Relaxed structures from a DFT study of In on Si's site at the 30° Shockley partial in Si (Fd-3m)

They can include metastable forms and reference structures, such as a clean host or a free molecule. Learned potentials proposed many of the starting structures, and made any amorphous part.

The defect in the dipole's cell (InSi575, charge -1), relaxed in r2SCAN:
576
Lattice="20.5541 -18.8822 0.9265 19.5229 18.8822 -0.7957 0 0 15.3992" pbc="T T T"
Si 11.993 9.03 -0.319
Si 27.557 9.853 -0.279
Si 16.501 5.888 -0.151
Si 25.39 6.664 -0.165
Si 25.364 9.017 -0.184
Si 14.235 9.807 -0.203
Si 14.261 12.173 -0.183
Si 21.001 2.739 -0.054
Si 16.548 3.532 -0.085
Si 23.203 3.528 -0.08
Si 23.175 5.882 -0.124
Si 18.727 6.666 -0.123
Si 18.708 9.023 -0.138
Si 20.932 9.805 -0.133
Si 20.94 12.162 -0.105
Si 23.16 12.948 -0.131
Si 16.502 12.951 -0.116
Si 23.194 15.305 -0.066
Si 16.561 15.31 -0.043
Si 18.803 16.106 -0.017
Si 12.379 -0.41 0.139
Si 18.911 -0.4 0.081
Si 14.55 0.39 0.067
Si 21.114 0.385 0.061
Si 12.422 -2.777 0.264
Si 25.759 -2.745 0.255
Si 28.089 -6.66 0.403
Si 10.287 -6.032 0.434
Si 10.283 -3.725 0.434
Si 30.332 -3.444 0.446
Si 8.041 -6.705 0.546
Si 30.324 -5.834 0.503
Si 5.877 -2.77 0.67
Si 32.61 -2.731 0.824
Si 5.952 -0.389 0.849
Si 3.787 0.411 0.941
Si 39.552 -0.408 1.066
Si 37.361 0.395 1.118
Si 4.066 2.765 1.162
Si 6.333 3.532 1.243
Si 32.823 -0.399 1.282
Si 6.377 5.896 1.319
Si 33.155 3.594 1.396
Si 30.99 2.816 1.532
Si 33.131 5.937 1.479
Si 8.626 6.649 1.518
Si 28.695 6.758 1.598
Si 28.673 9.082 1.606
Si 10.876 9.841 1.579
Si 9.185 -0.623 1.716
Si 10.95 2.695 1.68
Si 13.137 5.88 1.68
Si 26.516 5.884 1.748
Si 15.359 9.029 1.737
Si 24.325 2.746 1.836
Si 13.173 3.517 1.762
Si 26.521 3.522 1.799
Si 19.844 5.88 1.811
Si 15.368 6.667 1.759
Si 22.062 6.662 1.802
Si 22.04 9.015 1.788
Si 17.591 9.808 1.784
Si 24.257 9.797 1.751
Si 24.255 12.147 1.775
Si 17.608 12.167 1.812
Si 19.838 12.952 1.829
Si 24.474 0.39 1.942
Si 17.677 2.744 1.863
Si 19.894 3.525 1.868
Si 19.888 15.309 1.9
Si 22.113 16.107 1.883
Si 15.596 -0.399 2.041
Si 22.271 -0.402 1.976
Si 28.832 -0.374 1.952
Si 11.246 0.368 2.036
Si 17.801 0.391 2.004
Si 17.965 -16.117 2.095
Si 20.19 -15.322 2.078
Si 20.238 -12.964 2.15
Si 20.176 -3.537 2.112
Si 15.725 -2.753 2.127
Si 22.392 -2.756 2.118
Si 15.817 -12.161 2.202
Si 22.468 -12.18 2.167
Si 15.823 -9.809 2.228
Si 22.485 -9.821 2.196
Si 18.038 -9.028 2.19
Si 24.718 -9.042 2.243
Si 18.015 -6.674 2.178
Si 24.707 -6.68 2.222
Si 13.57 -5.903 2.241
Si 20.231 -5.892 2.169
Si 13.527 -3.551 2.191
Si 26.902 -3.528 2.222
Si 11.386 -9.065 2.348
Si 26.939 -5.891 2.3
Si 9.169 -2.883 2.327
Si 29.127 -2.701 2.301
Si 30.906 0.606 2.252
Si 29.201 -9.851 2.402
Si 11.375 -6.727 2.369
Si 31.451 -6.659 2.463
Si 6.941 -5.952 2.5
Si 6.96 -3.615 2.546
Si 33.703 -5.913 2.66
Si 33.75 -3.552 2.733
Si 7.257 0.367 2.697
Si 36.015 -2.776 2.815
Si 2.717 -0.406 2.859
Si 0.526 0.398 2.911
Si 36.29 -0.421 3.037
Si 34.123 0.371 3.129
Si 7.478 2.708 3.151
Si 34.19 2.754 3.304
Si 32.047 6.76 3.422
Si 9.748 3.435 3.536
In 29.775 3.755 3.534
Si 9.753 5.826 3.477
Si 29.795 6.227 3.548
Si 11.993 9.031 3.532
Si 11.989 6.65 3.578
Si 27.584 9.811 3.584
Si 14.317 2.736 3.728
Si 27.511 2.687 3.74
Si 16.496 5.883 3.7
Si 23.186 5.88 3.724
Si 18.722 6.664 3.728
Si 25.398 6.67 3.673
Si 18.708 9.021 3.711
Si 25.372 9.021 3.665
Si 14.233 9.812 3.651
Si 20.933 9.805 3.716
Si 14.254 12.18 3.676
Si 20.946 12.163 3.743
Si 23.169 12.95 3.716
Si 16.497 12.953 3.741
Si 27.652 0.356 3.845
Si 21.025 2.743 3.803
Si 16.542 3.525 3.767
Si 23.233 3.525 3.778
Si 16.549 15.312 3.817
Si 23.216 15.308 3.779
Si 18.789 16.105 3.839
Si 18.958 -0.393 3.92
Si 25.496 -0.442 3.916
Si 14.438 0.386 3.949
Si 21.162 0.39 3.9
Si 21.279 -16.116 3.995
Si 16.875 -15.323 4.045
Si 23.519 -15.321 4.021
Si 19.059 -2.745 4.027
Si 12.226 -0.429 4.046
Si 16.911 -12.964 4.109
Si 23.575 -12.962 4.095
Si 19.13 -12.179 4.083
Si 19.14 -9.822 4.113
Si 21.363 -9.042 4.118
Si 21.341 -6.688 4.103
Si 16.91 -5.88 4.104
Si 23.565 -5.914 4.132
Si 23.509 -3.564 4.067
Si 16.853 -3.531 4.052
Si 12.414 -2.775 4.122
Si 25.723 -2.778 4.109
Si 25.817 -12.187 4.161
Si 12.538 -9.805 4.242
Si 25.843 -9.82 4.183
Si 14.731 -9.002 4.161
Si 14.704 -6.661 4.154
Si 28.083 -9.039 4.299
Si 28.092 -6.66 4.252
Si 10.244 -5.916 4.292
Si 30.331 -5.84 4.349
Si 10.224 -3.555 4.299
Si 30.345 -3.453 4.287
Si 8.044 -6.725 4.407
Si 5.918 -2.789 4.513
Si 6.132 -0.428 4.635
Si 32.637 -2.75 4.654
Si 3.925 0.393 4.744
Si 30.946 0.603 4.73
Si 32.989 -0.428 5.024
Si 39.493 -0.408 4.957
Si 37.3 0.394 5.021
Si 4.085 2.757 5.001
Si 6.347 3.521 5.076
Si 6.386 5.889 5.159
Si 33.151 3.599 5.272
Si 33.132 5.941 5.319
Si 8.631 6.648 5.363
Si 10.875 9.844 5.429
Si 10.922 2.681 5.545
Si 31.004 2.791 5.501
Si 13.127 5.869 5.534
Si 28.692 6.764 5.521
Si 28.674 9.088 5.53
Si 13.158 3.502 5.616
Si 26.508 5.89 5.591
Si 15.362 6.659 5.609
Si 22.064 6.661 5.648
Si 15.357 9.022 5.585
Si 22.04 9.014 5.637
Si 17.591 9.803 5.633
Si 24.255 9.795 5.6
Si 24.25 12.144 5.63
Si 28.982 -0.362 5.687
Si 17.682 2.745 5.71
Si 24.312 2.744 5.735
Si 19.897 3.526 5.717
Si 26.498 3.531 5.654
Si 19.846 5.88 5.659
Si 17.612 12.163 5.659
Si 19.842 12.95 5.676
Si 19.896 15.308 5.743
Si 22.124 16.107 5.723
Si 15.631 -0.4 5.847
Si 17.827 0.392 5.825
Si 24.438 0.387 5.836
Si 20.185 -15.321 5.933
Si 22.243 -0.406 5.859
Si 17.958 -16.118 5.953
Si 20.234 -12.963 6.002
Si 15.819 -12.16 6.048
Si 22.464 -12.175 6.02
Si 22.485 -9.816 6.047
Si 18.037 -9.028 6.044
Si 18.012 -6.675 6.033
Si 20.228 -5.894 6.023
Si 13.533 -3.555 6.041
Si 20.172 -3.539 5.967
Si 15.73 -2.753 5.97
Si 22.387 -2.759 5.973
Si 11.089 0.349 5.987
Si 15.822 -9.809 6.077
Si 24.719 -9.036 6.096
Si 24.712 -6.674 6.072
Si 13.576 -5.906 6.085
Si 26.947 -5.883 6.148
Si 26.914 -3.517 6.065
Si 29.151 -2.691 6.133
Si 11.387 -9.067 6.171
Si 11.379 -6.731 6.173
Si 29.202 -9.852 6.251
Si 31.446 -6.656 6.317
Si 9.143 -2.873 6.305
Si 6.935 -5.955 6.354
Si 6.942 -3.619 6.424
Si 33.693 -5.901 6.522
Si 33.733 -3.535 6.603
Si 7.092 0.396 6.65
Si 35.995 -2.765 6.676
Si 2.78 -0.405 6.656
Si 0.588 0.398 6.72
Si 36.153 -0.4 6.933
Si 9.141 -0.62 6.96
Si 33.946 0.423 7.033
Si 7.45 2.726 7.02
Si 34.195 2.785 7.166
Si 9.746 5.832 7.331
Si 32.028 6.712 7.268
Si 9.733 3.443 7.391
Si 29.86 3.528 7.404
Si 29.831 5.896 7.378
Si 11.985 6.651 7.428
Si 11.993 9.03 7.381
Si 27.557 9.853 7.449
Si 16.501 5.887 7.549
Si 25.388 6.665 7.52
Si 25.362 9.018 7.518
Si 14.235 9.808 7.498
Si 14.26 12.175 7.519
Si 27.849 0.415 7.63
Si 14.329 2.737 7.574
Si 27.66 2.761 7.554
Si 16.549 3.531 7.615
Si 23.201 3.526 7.643
Si 23.174 5.88 7.577
Si 18.727 6.666 7.578
Si 18.709 9.022 7.562
Si 20.933 9.804 7.566
Si 20.941 12.161 7.594
Si 23.16 12.948 7.568
Si 16.502 12.952 7.584
Si 23.195 15.305 7.634
Si 25.635 -0.397 7.733
Si 21 2.738 7.664
Si 16.56 15.312 7.656
Si 18.803 16.106 7.682
Si 21.294 -16.116 7.837
Si 12.379 -0.41 7.84
Si 18.911 -0.401 7.783
Si 14.55 0.389 7.767
Si 21.114 0.384 7.764
Si 16.889 -15.32 7.911
Si 23.533 -15.323 7.86
Si 23.582 -12.963 7.938
Si 19.132 -12.174 7.936
Si 16.838 -3.539 7.905
Si 23.531 -3.537 7.914
Si 19.046 -2.753 7.88
Si 16.912 -12.961 7.96
Si 25.825 -12.192 8.005
Si 19.147 -9.817 7.964
Si 25.846 -9.823 8.03
Si 14.705 -9.036 8.013
Si 21.37 -9.033 7.969
Si 14.68 -6.686 8.007
Si 21.355 -6.675 7.953
Si 16.891 -5.893 7.957
Si 23.58 -5.894 7.981
Si 12.422 -2.777 7.965
Si 25.757 -2.747 7.953
Si 12.491 -9.823 8.092
Si 28.084 -9.039 8.148
Si 28.089 -6.659 8.103
Si 10.287 -6.032 8.135
Si 10.283 -3.725 8.136
Si 30.327 -3.442 8.142
Si 30.324 -5.833 8.203
Si 8.041 -6.705 8.265
Si 5.877 -2.77 8.37
Si 32.599 -2.712 8.525
Si 5.953 -0.389 8.547
Si 3.789 0.411 8.64
Si 39.555 -0.408 8.766
Si 37.365 0.398 8.817
Si 4.07 2.765 8.86
Si 6.336 3.532 8.941
Si 32.822 -0.368 8.975
Si 6.379 5.897 9.018
Si 33.119 3.604 9.123
Si 33.133 5.944 9.175
Si 8.628 6.65 9.217
Si 28.704 6.717 9.301
Si 28.685 9.057 9.329
Si 10.877 9.843 9.278
Si 9.185 -0.622 9.416
Si 10.948 2.695 9.379
Si 30.903 2.882 9.37
Si 13.136 5.88 9.379
Si 26.508 5.894 9.436
Si 15.359 9.028 9.435
Si 13.171 3.517 9.46
Si 26.551 3.539 9.488
Si 19.843 5.879 9.512
Si 15.368 6.666 9.458
Si 22.062 6.662 9.502
Si 22.038 9.015 9.489
Si 17.591 9.808 9.483
Si 24.254 9.797 9.452
Si 24.253 12.148 9.476
Si 17.608 12.168 9.511
Si 19.838 12.952 9.528
Si 28.83 -0.374 9.643
Si 24.479 0.39 9.641
Si 17.671 2.742 9.567
Si 24.349 2.745 9.555
Si 19.885 3.524 9.575
Si 19.889 15.31 9.599
Si 22.114 16.107 9.582
Si 15.594 -0.402 9.742
Si 22.273 -0.4 9.679
Si 11.245 0.369 9.736
Si 17.799 0.389 9.705
Si 17.987 -16.116 9.802
Si 20.206 -15.32 9.782
Si 20.243 -12.962 9.849
Si 20.178 -3.536 9.813
Si 15.723 -2.756 9.828
Si 22.395 -2.753 9.819
Si 15.822 -12.16 9.901
Si 22.472 -12.177 9.866
Si 15.821 -9.811 9.927
Si 22.488 -9.817 9.896
Si 18.037 -9.028 9.891
Si 24.72 -9.038 9.944
Si 18.015 -6.675 9.879
Si 24.71 -6.676 9.922
Si 13.568 -5.908 9.941
Si 20.232 -5.891 9.869
Si 13.525 -3.554 9.892
Si 26.904 -3.524 9.92
Si 11.386 -9.067 10.046
Si 26.941 -5.887 10.001
Si 9.168 -2.881 10.027
Si 29.128 -2.7 10
Si 30.891 0.618 9.963
Si 29.202 -9.849 10.102
Si 11.373 -6.729 10.07
Si 31.451 -6.656 10.162
Si 6.937 -5.943 10.206
Si 6.958 -3.608 10.25
Si 33.701 -5.902 10.359
Si 33.744 -3.537 10.433
Si 7.257 0.369 10.396
Si 36.014 -2.772 10.514
Si 2.72 -0.406 10.558
Si 0.531 0.399 10.61
Si 36.292 -0.416 10.735
Si 34.126 0.386 10.826
Si 7.479 2.709 10.85
Si 34.203 2.768 11.001
Si 32.029 6.713 11.122
Si 9.748 3.435 11.236
Si 29.793 3.725 11.242
Si 9.754 5.827 11.176
Si 29.785 6.033 11.244
Si 11.994 9.031 11.231
Si 11.989 6.65 11.277
Si 14.233 9.812 11.348
Si 27.583 9.81 11.284
Si 14.31 2.735 11.428
Si 27.655 2.773 11.42
Si 16.494 5.882 11.4
Si 23.185 5.88 11.424
Si 18.721 6.665 11.428
Si 25.398 6.67 11.373
Si 18.706 9.022 11.41
Si 25.369 9.021 11.365
Si 20.93 9.807 11.415
Si 14.255 12.181 11.371
Si 20.944 12.164 11.442
Si 16.497 12.954 11.439
Si 23.167 12.951 11.416
Si 27.701 0.405 11.543
Si 21.025 2.741 11.503
Si 16.533 3.525 11.467
Si 23.236 3.526 11.479
Si 16.549 15.314 11.514
Si 23.215 15.31 11.479
Si 18.79 16.106 11.538
Si 18.955 -0.397 11.62
Si 25.527 -0.395 11.616
Si 14.435 0.385 11.648
Si 21.16 0.388 11.601
Si 21.295 -16.116 11.694
Si 16.89 -15.315 11.741
Si 23.531 -15.319 11.72
Si 19.055 -2.751 11.727
Si 12.224 -0.43 11.746
Si 16.919 -12.959 11.808
Si 23.579 -12.96 11.794
Si 19.139 -12.173 11.783
Si 19.146 -9.816 11.812
Si 21.369 -9.033 11.817
Si 21.351 -6.676 11.803
Si 16.901 -5.894 11.804
Si 23.577 -5.896 11.832
Si 16.848 -3.541 11.752
Si 23.527 -3.539 11.767
Si 12.413 -2.776 11.822
Si 25.747 -2.743 11.807
Si 25.821 -12.184 11.86
Si 12.507 -9.837 11.943
Si 25.846 -9.817 11.882
Si 14.712 -9.032 11.862
Si 14.691 -6.682 11.854
Si 28.086 -9.037 11.999
Si 28.094 -6.657 11.952
Si 10.243 -5.915 11.992
Si 30.333 -5.837 12.049
Si 10.223 -3.554 11.999
Si 30.346 -3.449 11.988
Si 8.043 -6.724 12.107
Si 5.914 -2.78 12.212
Si 6.131 -0.422 12.335
Si 32.631 -2.73 12.357
Si 3.924 0.396 12.444
Si 30.937 0.614 12.415
Si 32.99 -0.399 12.727
Si 39.495 -0.408 12.655
Si 37.303 0.396 12.719
Si 4.088 2.758 12.704
Si 6.35 3.522 12.777
Si 33.137 3.608 12.95
Si 6.387 5.89 12.859
Si 33.14 5.946 13.023
Si 30.929 2.87 13.053
Si 8.632 6.648 13.063
Si 10.876 9.844 13.129
Si 10.921 2.682 13.245
Si 13.127 5.869 13.233
Si 28.702 6.722 13.216
Si 28.685 9.06 13.206
Si 13.155 3.502 13.316
Si 26.504 5.897 13.3
Si 15.361 6.66 13.308
Si 22.064 6.662 13.347
Si 15.356 9.022 13.283
Si 22.037 9.015 13.335
Si 17.59 9.804 13.332
Si 24.254 9.794 13.301
Si 24.249 12.144 13.329
Si 28.991 -0.354 13.398
Si 17.675 2.744 13.405
Si 24.345 2.747 13.415
Si 19.888 3.526 13.41
Si 26.547 3.543 13.353
Si 19.845 5.881 13.357
Si 17.612 12.163 13.358
Si 19.841 12.951 13.375
Si 19.895 15.309 13.442
Si 22.123 16.108 13.423
Si 15.629 -0.402 13.545
Si 17.824 0.391 13.523
Si 24.445 0.392 13.538
Si 17.976 -16.117 13.642
Si 20.198 -15.318 13.627
Si 22.248 -0.401 13.557
Si 20.239 -12.96 13.701
Si 15.826 -12.158 13.747
Si 22.468 -12.172 13.719
Si 22.489 -9.813 13.746
Si 18.038 -9.027 13.742
Si 18.013 -6.674 13.732
Si 20.23 -5.891 13.722
Si 13.532 -3.558 13.74
Si 20.175 -3.537 13.665
Si 15.729 -2.756 13.669
Si 22.391 -2.754 13.672
Si 11.088 0.35 13.686
Si 15.822 -9.809 13.778
Si 24.722 -9.032 13.794
Si 24.717 -6.668 13.771
Si 13.574 -5.91 13.784
Si 26.951 -5.876 13.847
Si 26.92 -3.508 13.766
Si 29.158 -2.687 13.837
Si 11.387 -9.07 13.873
Si 11.377 -6.733 13.871
Si 29.203 -9.851 13.95
Si 31.447 -6.656 14.016
Si 6.931 -5.946 14.047
Si 9.142 -2.871 14.004
Si 6.939 -3.612 14.12
Si 33.695 -5.902 14.215
Si 33.736 -3.537 14.296
Si 35.997 -2.766 14.374
Si 2.779 -0.404 14.356
Si 0.586 0.398 14.42
Si 7.091 0.398 14.351
Si 36.154 -0.402 14.63
Si 9.141 -0.619 14.661
Si 33.947 0.418 14.745
Si 7.45 2.727 14.722
Si 34.2 2.779 14.844
Si 9.746 5.831 15.031
Si 32.03 6.711 14.972
Si 9.733 3.443 15.093
Si 29.865 3.527 15.053
Si 29.833 5.895 15.095
Si 11.985 6.65 15.128
Si 27.853 0.419 15.34
Si 14.329 2.737 15.274
Si 27.667 2.764 15.274
Si 25.638 -0.394 15.437
Si 21.292 -16.115 15.538
Si 16.89 -15.32 15.58
Si 23.531 -15.322 15.561
Si 23.582 -12.963 15.638
Si 19.133 -12.174 15.634
Si 16.839 -3.539 15.603
Si 23.533 -3.535 15.614
Si 19.046 -2.753 15.578
Si 16.912 -12.961 15.66
Si 25.824 -12.192 15.704
Si 19.147 -9.817 15.662
Si 25.846 -9.823 15.729
Si 14.705 -9.036 15.713
Si 21.37 -9.032 15.667
Si 14.681 -6.685 15.707
Si 21.355 -6.675 15.652
Si 16.891 -5.893 15.655
Si 23.581 -5.893 15.68
Si 12.492 -9.823 15.794
Si 28.084 -9.04 15.847
